Relaxed structures: Pm-3m Ni3Ge(110) on I4/mmm Ba2ZrO4(001)

5 cells of Ni3Ge(110) on 5 of Ba2ZrO4(001), with [1-1-1] along [1-10]; the film is strained by +4.4% and −4.6% in the plane and +0.7% along its normal. The learned potential PET-MAD placed the film on the substrate, for up to three pairs of terminations. DFT then relaxed up to 6 Å on each side of the interface, with the rest of the substrate held and the rest of the film rigid, and the same atoms of each slab alone.

The interface (30 Ba, 25 Ge, 75 Ni, 60 O and 15 Zr atoms), relaxed in r2SCAN+rVV10:
205
Lattice="4.1816 4.1816 0 -12.5449 8.3632 0 0 0 44.8" pbc="T T F"
O -4.193 4.186 6.917
O -0.012 4.186 6.917
O 4.17 4.186 6.917
O -8.375 8.367 6.917
O -4.193 8.367 6.917
Ba -2.087 2.093 7.035
Ba 2.094 2.093 7.035
Ba -6.269 6.275 7.035
Ba -2.087 6.275 7.035
Ba -6.269 10.457 7.035
Zr -0.003 0.002 8.981
O -0.007 2.093 8.987
Zr -4.185 4.184 8.981
O -2.096 4.179 8.985
Zr -0.003 4.184 8.981
O 2.086 4.179 8.985
O -8.37 6.275 8.987
O -4.188 6.275 8.987
O -0.007 6.275 8.987
O -10.459 8.36 8.985
Zr -8.366 8.366 8.981
O -6.277 8.36 8.985
Zr -4.185 8.366 8.981
O -2.096 8.36 8.985
O -8.37 10.457 8.987
Ba -2.094 2.091 10.99
Ba 2.088 2.091 10.99
Ba -6.276 6.273 10.99
Ba -2.094 6.273 10.99
Ba -6.276 10.454 10.99
O -0.005 0.008 11.131
O -4.187 4.19 11.131
O -0.006 4.19 11.131
O -8.369 8.371 11.131
O -4.187 8.371 11.131
O -2.091 2.091 13.594
O 2.091 2.091 13.594
O -6.272 6.272 13.594
O -2.091 6.272 13.594
O -6.272 10.454 13.594
Ba 0 0 13.731
Ba -4.182 4.182 13.731
Ba 0 4.182 13.731
Ba -8.363 8.363 13.731
Ba -4.182 8.363 13.731
Zr -2.091 2.091 15.713
O 0 2.091 15.713
Zr 2.091 2.091 15.713
O -6.272 4.182 15.713
O -2.091 4.182 15.713
O 2.091 4.182 15.713
O -8.363 6.272 15.713
Zr -6.272 6.272 15.713
O -4.182 6.272 15.713
Zr -2.091 6.272 15.713
O 0 6.272 15.713
O -10.454 8.363 15.713
O -6.272 8.363 15.713
O -8.363 10.454 15.713
Zr -6.272 10.454 15.713
Ba 0 0 17.695
Ba -4.182 4.182 17.695
Ba 0 4.182 17.695
Ba -8.363 8.363 17.695
Ba -4.182 8.363 17.695
O -2.091 2.091 17.832
O 2.091 2.091 17.832
O -6.272 6.272 17.832
O -2.091 6.272 17.832
O -6.272 10.454 17.832
O -4.137 4.233 20.345
O 0.023 4.155 20.328
O -4.174 8.239 20.261
O -8.442 8.461 20.306
O -8.371 12.527 20.339
Ba -6.232 6.236 20.435
Ba -6.342 10.447 20.443
Ba -2.063 2.111 20.462
Ba 2.08 2.09 20.457
Ba -2.071 6.255 20.461
O -8.357 6.257 22.21
O 0.026 6.283 22.344
Zr -4.199 8.349 22.337
O -2.042 4.194 22.432
Zr 0.044 4.211 22.428
O 2.11 4.198 22.403
O -10.489 8.309 22.407
Zr -8.422 8.318 22.389
O -6.32 8.346 22.373
Zr -8.371 12.53 22.442
O 0.04 2.099 22.482
Zr -4.142 4.178 22.464
O -4.188 6.265 22.498
O -2.076 8.347 22.461
O -8.408 10.425 22.503
Ba -6.376 6.271 24.346
Ba -1.959 2.117 24.442
O -4.313 8.583 24.356
Ba 2.065 2.074 24.468
Ba -1.984 6.253 24.459
Ba -6.424 10.355 24.474
O -3.97 4.036 24.57
O 4.15 4.178 24.571
O 0.149 4.385 24.578
O -8.565 8.141 24.556
Ni -4.308 8.44 26.134
Ni -9.011 7.981 26.428
Ni -0.105 0.154 26.466
Ni -3.674 3.778 26.455
Ni 0.39 4.867 26.452
Ni 0.192 2.553 26.948
Ni -6.359 4.332 27.013
Ni -8.743 10.295 26.999
Ni -3.198 6.392 27.092
Ni -5.621 6.749 27.062
Ge -1.54 4.23 27.627
Ge -7.885 6.165 27.609
Ni -1.827 1.725 27.779
Ge 2.136 3.501 27.767
Ni -0.87 6.56 27.846
Ni -7.177 8.534 27.82
Ni -10.739 9.339 27.86
Ge -6.858 11.162 27.852
Ge -4.588 4.983 28.233
Ni -4.232 8.172 28.365
Ni 4.013 4.217 28.99
Ni 0.554 4.925 29.041
Ni -9.162 7.636 29.03
Ni -3.144 3.304 29.133
Ni 0.193 2.463 29.253
Ni -2.607 5.739 29.31
Ni -6.034 6.789 29.34
Ni -5.76 9.558 29.321
Ni -8.837 10.066 29.299
Ni -2.163 8.182 29.41
Ni 2.141 3.385 30.347
Ge -1.682 1.653 30.378
Ni -7.892 5.798 30.424
Ge -10.821 9.299 30.408
Ni -1.211 4.103 30.466
Ge -0.73 6.586 30.485
Ge -7.461 8.438 30.495
Ni -7.074 11.137 30.478
Ni -4.538 5.039 30.574
Ge -4.124 7.488 30.619
Ni 0.28 2.536 31.733
Ni -3.088 3.323 31.716
Ni 3.972 4.28 31.684
Ni 0.694 5.008 31.693
Ni -9.315 7.573 31.682
Ni -8.938 10.114 31.744
Ni -2.632 5.845 31.772
Ni -6.068 6.734 31.763
Ni -2.242 8.389 31.8
Ni -5.608 9.271 31.758
Ni -1.622 1.694 32.989
Ge 2.142 3.367 32.989
Ge -1.204 4.203 32.989
Ge -4.549 5.04 32.989
Ge -7.894 5.876 32.989
Ni -0.786 6.712 32.989
Ni -4.131 7.548 32.989
Ni -7.476 8.385 32.989
Ni -10.822 9.221 32.989
Ge -7.058 10.894 32.989
Ni 0.26 2.531 34.244
Ni -3.086 3.367 34.244
Ni 4.022 4.204 34.244
Ni 0.677 5.041 34.244
Ni -2.668 5.877 34.244
Ni -6.014 6.713 34.244
Ni -9.359 7.55 34.244
Ni -2.249 8.385 34.244
Ni -5.595 9.222 34.244
Ni -8.94 10.058 34.244
Ge -1.621 1.694 35.484
Ni 2.142 3.369 35.48
Ni -1.204 4.205 35.48
Ni -4.549 5.041 35.48
Ni -7.894 5.878 35.48
Ge -0.785 6.712 35.484
Ge -4.13 7.548 35.484
Ge -7.476 8.385 35.484
Ge -10.821 9.221 35.484
Ni -7.058 10.896 35.48
Ni 0.257 2.541 36.778
Ni -3.088 3.378 36.778
Ni 4.024 4.196 36.778
Ni 0.679 5.032 36.778
Ni -2.666 5.869 36.778
Ni -6.011 6.705 36.778
Ni -9.357 7.541 36.778
Ni -2.252 8.396 36.778
Ni -5.597 9.232 36.778
Ni -8.943 10.068 36.778
Ni -1.623 1.697 37.927
Ge 2.141 3.369 37.929
Ge -1.204 4.205 37.929
Ge -4.55 5.041 37.929
Ge -7.895 5.878 37.929
Ni -0.786 6.715 37.927
Ni -4.131 7.551 37.927
Ni -7.477 8.388 37.927
Ni -10.822 9.224 37.927
Ge -7.059 10.896 37.929

The strained slab of Pm-3m Ni3Ge(110) alone (25 Ge and 75 Ni atoms), relaxed in r2SCAN+rVV10:
100
Lattice="4.1816 4.1816 0 -12.5449 8.3632 0 0 0 25.6" pbc="T T F"
Ni 0.277 2.499 7.245
Ni -3.065 3.337 7.245
Ni 4.006 4.212 7.244
Ni 0.662 5.049 7.245
Ni -2.677 5.883 7.243
Ni -6.032 6.722 7.244
Ni -9.367 7.555 7.244
Ni -2.233 8.354 7.243
Ni -5.575 9.19 7.245
Ni -8.922 10.027 7.244
Ge 2.142 3.354 8.305
Ge -1.201 4.191 8.307
Ge -4.547 5.029 8.301
Ge -7.892 5.861 8.308
Ge -7.055 10.883 8.303
Ni -1.62 1.681 8.393
Ni -0.783 6.704 8.392
Ni -4.129 7.532 8.389
Ni -7.474 8.377 8.394
Ni -10.82 9.207 8.389
Ni 0.26 2.517 9.657
Ni -3.085 3.354 9.657
Ni 4.028 4.19 9.656
Ni 0.681 5.027 9.657
Ni -2.662 5.863 9.656
Ni -6.009 6.7 9.656
Ni -9.354 7.536 9.656
Ni -2.25 8.373 9.655
Ni -5.593 9.208 9.657
Ni -8.942 10.047 9.656
Ge -1.62 1.681 10.891
Ni 2.143 3.355 10.873
Ni -1.202 4.189 10.874
Ni -4.547 5.026 10.871
Ni -7.892 5.863 10.874
Ge -0.783 6.699 10.891
Ge -4.128 7.534 10.89
Ge -7.474 8.371 10.891
Ge -10.819 9.207 10.89
Ni -7.056 10.879 10.871
Ni 0.263 2.517 12.151
Ni -3.083 3.355 12.152
Ni 4.025 4.188 12.151
Ni 0.679 5.025 12.151
Ni -2.667 5.862 12.151
Ni -6.01 6.697 12.151
Ni -9.357 7.534 12.151
Ni -2.246 8.372 12.151
Ni -5.592 9.208 12.151
Ni -8.937 10.044 12.151
Ni -1.62 1.68 13.395
Ge 2.144 3.353 13.395
Ge -1.202 4.189 13.395
Ge -4.547 5.025 13.395
Ge -7.892 5.862 13.395
Ni -0.783 6.698 13.395
Ni -4.129 7.534 13.395
Ni -7.474 8.371 13.395
Ni -10.819 9.207 13.395
Ge -7.056 10.88 13.395
Ni 0.262 2.517 14.65
Ni -3.084 3.353 14.65
Ni 4.025 4.19 14.65
Ni 0.679 5.027 14.65
Ni -2.666 5.863 14.65
Ni -6.011 6.699 14.65
Ni -9.357 7.535 14.65
Ni -2.247 8.371 14.65
Ni -5.593 9.207 14.65
Ni -8.938 10.044 14.65
Ge -1.619 1.68 15.89
Ni 2.144 3.355 15.886
Ni -1.202 4.191 15.886
Ni -4.547 5.027 15.886
Ni -7.892 5.864 15.886
Ge -0.783 6.698 15.89
Ge -4.128 7.534 15.89
Ge -7.473 8.371 15.89
Ge -10.819 9.207 15.89
Ni -7.056 10.882 15.886
Ni 0.259 2.527 17.184
Ni -3.086 3.364 17.184
Ni 4.027 4.182 17.185
Ni 0.681 5.018 17.185
Ni -2.664 5.854 17.185
Ni -6.009 6.691 17.185
Ni -9.355 7.527 17.185
Ni -2.25 8.382 17.184
Ni -5.595 9.218 17.184
Ni -8.94 10.054 17.184
Ni -1.62 1.683 18.333
Ge 2.143 3.354 18.335
Ge -1.202 4.191 18.335
Ge -4.547 5.027 18.335
Ge -7.893 5.863 18.335
Ni -0.784 6.701 18.333
Ni -4.129 7.537 18.333
Ni -7.475 8.373 18.333
Ni -10.82 9.21 18.333
Ge -7.056 10.881 18.335

The interface (30 Ba, 25 Ge, 75 Ni, 60 O and 15 Zr atoms), relaxed in r2SCAN+rVV10:
205
Lattice="4.1816 4.1816 0 -12.5449 8.3632 0 0 0 44.8" pbc="T T F"
O -4.193 4.186 6.782
O -0.012 4.186 6.782
O 4.17 4.186 6.782
O -8.375 8.367 6.782
O -4.193 8.367 6.782
Ba -2.087 2.093 6.901
Ba 2.094 2.093 6.901
Ba -6.269 6.275 6.901
Ba -2.087 6.275 6.901
Ba -6.269 10.457 6.901
Zr -0.003 0.002 8.847
Zr -4.185 4.184 8.847
Zr -0.003 4.184 8.847
Zr -8.366 8.366 8.847
Zr -4.185 8.366 8.847
O -0.007 2.093 8.853
O -2.096 4.179 8.85
O 2.086 4.179 8.85
O -8.37 6.275 8.853
O -4.188 6.275 8.853
O -0.007 6.275 8.853
O -10.459 8.36 8.85
O -6.277 8.36 8.85
O -2.096 8.36 8.85
O -8.37 10.457 8.853
Ba -2.094 2.091 10.855
Ba 2.088 2.091 10.855
Ba -6.276 6.273 10.855
Ba -2.094 6.273 10.855
Ba -6.276 10.454 10.855
O -0.005 0.008 10.997
O -4.187 4.19 10.997
O -0.006 4.19 10.997
O -8.369 8.371 10.997
O -4.187 8.371 10.997
O -2.091 2.091 13.46
O 2.091 2.091 13.46
O -6.272 6.272 13.46
O -2.091 6.272 13.46
O -6.272 10.454 13.46
Ba 0 0 13.596
Ba -4.182 4.182 13.596
Ba 0 4.182 13.596
Ba -8.363 8.363 13.596
Ba -4.182 8.363 13.596
Zr -2.091 2.091 15.579
O 0 2.091 15.579
Zr 2.091 2.091 15.579
O -6.272 4.182 15.579
O -2.091 4.182 15.579
O 2.091 4.182 15.579
O -8.363 6.272 15.579
Zr -6.272 6.272 15.579
O -4.182 6.272 15.579
Zr -2.091 6.272 15.579
O 0 6.272 15.579
O -10.454 8.363 15.579
O -6.272 8.363 15.579
O -8.363 10.454 15.579
Zr -6.272 10.454 15.579
Ba 0 0 17.561
Ba -4.182 4.182 17.561
Ba 0 4.182 17.561
Ba -8.363 8.363 17.561
Ba -4.182 8.363 17.561
O -2.091 2.091 17.697
O 2.091 2.091 17.697
O -6.272 6.272 17.697
O -2.091 6.272 17.697
O -6.272 10.454 17.697
O 0.138 4.062 20.11
O -4.276 4.318 20.089
O -4.296 8.385 20.179
Ba -2.015 2.067 20.31
Ba -6.281 6.286 20.302
Ba -2.109 6.306 20.277
O -8.394 8.444 20.251
Ba -6.296 10.45 20.348
O -8.326 12.483 20.287
Ba 2.089 2.123 20.355
O -2.088 4.199 22.09
O 0.006 6.306 22.076
O -6.3 4.207 22.217
Zr -4.159 4.202 22.166
O -8.398 6.284 22.247
O 0.052 2.086 22.346
Zr 0.033 4.227 22.27
O -4.185 6.299 22.266
Zr -8.392 8.358 22.306
Zr -4.207 8.367 22.283
O 2.138 4.217 22.391
Zr -12.518 8.378 22.37
O -10.448 8.359 22.413
O -6.31 8.358 22.367
O -8.373 10.445 22.492
O -4.212 4.149 24.233
O -0.177 4.313 24.23
Ba -6.323 6.196 24.214
Ba -2.015 6.366 24.221
Ba -1.996 2.266 24.321
Ba 2.107 2.189 24.423
O -4.185 8.441 24.417
Ba -6.267 10.365 24.38
O -8.392 8.115 24.569
O -12.463 8.386 24.618
Ni -4.014 4.391 26.057
Ni -4.512 8.401 26.336
Ge -8.406 8.015 26.492
Ge -12.16 8.337 26.602
Ni 0.848 2.294 27.059
Ge 1.229 4.676 27.084
Ge -2.069 5.185 27.134
Ge -5.139 6.214 27.069
Ni -2.471 2.821 27.176
Ni -7.887 10.199 27.206
Ni -5.566 10.461 27.525
Ni -7.302 5.705 27.947
Ni -6.541 8.106 27.888
Ni -10.084 8.898 27.864
Ni 2.836 3.083 28.08
Ni -0.338 6.356 28.127
Ni -3.248 7.128 28.142
Ni -0.915 1.275 28.186
Ni -0.571 3.8 28.287
Ni -3.933 4.57 28.368
Ni -8.565 7.373 29.277
Ni -11.89 7.944 29.267
Ge -4.814 8.882 29.283
Ni -5.323 6.377 29.385
Ge -8.189 9.738 29.448
Ge 1.018 2.127 29.454
Ge -5.805 3.901 29.502
Ni 1.351 4.705 29.477
Ge -2.417 2.952 29.55
Ni -2.015 5.475 29.56
Ni 2.901 3.028 30.621
Ni -7.245 5.609 30.61
Ni -6.701 8.09 30.595
Ni -10.099 8.878 30.601
Ni -6.222 10.55 30.558
Ni -0.878 1.307 30.672
Ni -0.485 3.828 30.728
Ni -0.128 6.384 30.688
Ni -3.484 7.249 30.664
Ni -3.895 4.718 30.766
Ni 0.999 2.178 31.918
Ni -5.769 3.882 31.94
Ge -5.334 6.399 31.941
Ge -8.629 7.248 31.907
Ge -11.959 8.03 31.899
Ni -4.878 8.91 31.927
Ni -8.19 9.728 31.887
Ni -2.384 3.011 31.951
Ge 1.401 4.684 31.956
Ge -1.965 5.535 31.983
Ni -0.909 1.363 33.18
Ni 2.855 3.035 33.18
Ni -0.491 3.871 33.18
Ni -3.836 4.708 33.18
Ni -7.181 5.544 33.18
Ni -0.073 6.38 33.18
Ni -3.418 7.217 33.18
Ni -6.763 8.053 33.18
Ni -10.108 8.889 33.18
Ni -6.345 10.562 33.18
Ge 0.974 2.197 34.425
Ge -2.371 3.034 34.425
Ge -5.716 3.87 34.425
Ni 1.392 4.708 34.445
Ni -1.954 5.545 34.445
Ni -5.299 6.381 34.445
Ni -8.644 7.217 34.445
Ni -11.99 8.053 34.445
Ge -4.88 8.888 34.425
Ge -8.225 9.724 34.425
Ni -0.902 1.362 35.655
Ni 2.849 3.04 35.655
Ni -0.496 3.877 35.655
Ni -3.842 4.713 35.655
Ni -7.187 5.549 35.655
Ni -0.065 6.38 35.655
Ni -3.411 7.216 35.655
Ni -6.756 8.053 35.655
Ni -10.101 8.889 35.655
Ni -6.351 10.567 35.655
Ni 0.974 2.2 36.92
Ni -2.371 3.036 36.92
Ni -5.717 3.873 36.92
Ni -4.88 8.89 36.92
Ni -8.226 9.727 36.92
Ge 1.392 4.707 37
Ge -1.953 5.544 37
Ge -5.298 6.38 37
Ge -8.644 7.216 37
Ge -11.989 8.053 37
Ni -0.922 1.38 38.058
Ni 2.87 3.021 38.059
Ni -0.475 3.857 38.059
Ni -3.82 4.694 38.059
Ni -7.166 5.53 38.059
Ni -0.086 6.398 38.058
Ni -3.431 7.234 38.058
Ni -6.776 8.071 38.058
Ni -10.122 8.907 38.058
Ni -6.329 10.548 38.059

The strained slab of Pm-3m Ni3Ge(110) alone (25 Ge and 75 Ni atoms), relaxed in r2SCAN+rVV10:
100
Lattice="4.1816 4.1816 0 -12.5449 8.3632 0 0 0 25.6" pbc="T T F"
Ni 0.982 2.226 7.269
Ni -2.363 3.062 7.269
Ni -5.709 3.898 7.269
Ge 1.4 4.735 7.268
Ge -1.945 5.571 7.268
Ge -5.291 6.407 7.268
Ge -8.636 7.244 7.268
Ge -11.981 8.08 7.268
Ni -4.872 8.916 7.269
Ni -8.218 9.752 7.269
Ni -0.898 1.38 8.417
Ni 2.861 3.071 8.418
Ni -0.484 3.907 8.418
Ni -3.829 4.743 8.418
Ni -7.174 5.58 8.418
Ni -0.062 6.398 8.417
Ni -3.407 7.234 8.417
Ni -6.752 8.07 8.417
Ni -10.098 8.907 8.417
Ni -6.338 10.598 8.418
Ge 0.983 2.224 9.711
Ge -2.362 3.06 9.711
Ge -5.708 3.896 9.711
Ni 1.4 4.734 9.717
Ni -1.945 5.57 9.717
Ni -5.29 6.407 9.717
Ni -8.636 7.243 9.717
Ni -11.981 8.079 9.717
Ge -4.871 8.914 9.711
Ge -8.217 9.751 9.711
Ni -0.902 1.387 10.95
Ni 2.865 3.062 10.95
Ni -0.48 3.898 10.95
Ni -3.825 4.734 10.95
Ni -7.171 5.571 10.95
Ni -0.065 6.405 10.95
Ni -3.411 7.241 10.95
Ni -6.756 8.078 10.95
Ni -10.101 8.914 10.95
Ni -6.334 10.589 10.95
Ni 0.982 2.224 12.2
Ni -2.363 3.06 12.2
Ni -5.709 3.896 12.2
Ge 1.401 4.732 12.22
Ge -1.944 5.568 12.22
Ge -5.29 6.405 12.22
Ge -8.635 7.241 12.22
Ge -11.98 8.077 12.22
Ni -4.872 8.914 12.2
Ni -8.218 9.751 12.2
Ni -0.9 1.388 13.453
Ni 2.863 3.061 13.453
Ni -0.482 3.897 13.453
Ni -3.827 4.733 13.453
Ni -7.173 5.569 13.453
Ni -0.064 6.406 13.453
Ni -3.409 7.242 13.453
Ni -6.754 8.079 13.453
Ni -10.1 8.915 13.453
Ni -6.336 10.587 13.453
Ge 0.983 2.223 14.698
Ge -2.362 3.059 14.698
Ge -5.708 3.895 14.698
Ni 1.4 4.734 14.719
Ni -1.945 5.57 14.719
Ni -5.29 6.406 14.719
Ni -8.636 7.242 14.719
Ni -11.981 8.079 14.719
Ge -4.871 8.913 14.698
Ge -8.217 9.75 14.698
Ni -0.893 1.387 15.928
Ni 2.858 3.066 15.928
Ni -0.488 3.902 15.928
Ni -3.833 4.738 15.928
Ni -7.178 5.575 15.928
Ni -0.057 6.405 15.928
Ni -3.402 7.242 15.928
Ni -6.747 8.078 15.928
Ni -10.093 8.914 15.928
Ni -6.342 10.592 15.928
Ni 0.983 2.225 17.194
Ni -2.363 3.061 17.194
Ni -5.708 3.898 17.194
Ni -4.872 8.916 17.194
Ni -8.217 9.752 17.194
Ge 1.401 4.733 17.273
Ge -1.944 5.569 17.273
Ge -5.29 6.405 17.273
Ge -8.635 7.242 17.273
Ge -11.98 8.078 17.273
Ni -0.914 1.405 18.331
Ni 2.879 3.046 18.332
Ni -0.466 3.883 18.332
Ni -3.812 4.719 18.332
Ni -7.157 5.555 18.332
Ni -0.077 6.423 18.331
Ni -3.422 7.26 18.331
Ni -6.768 8.096 18.331
Ni -10.113 8.932 18.331
Ni -6.321 10.573 18.332
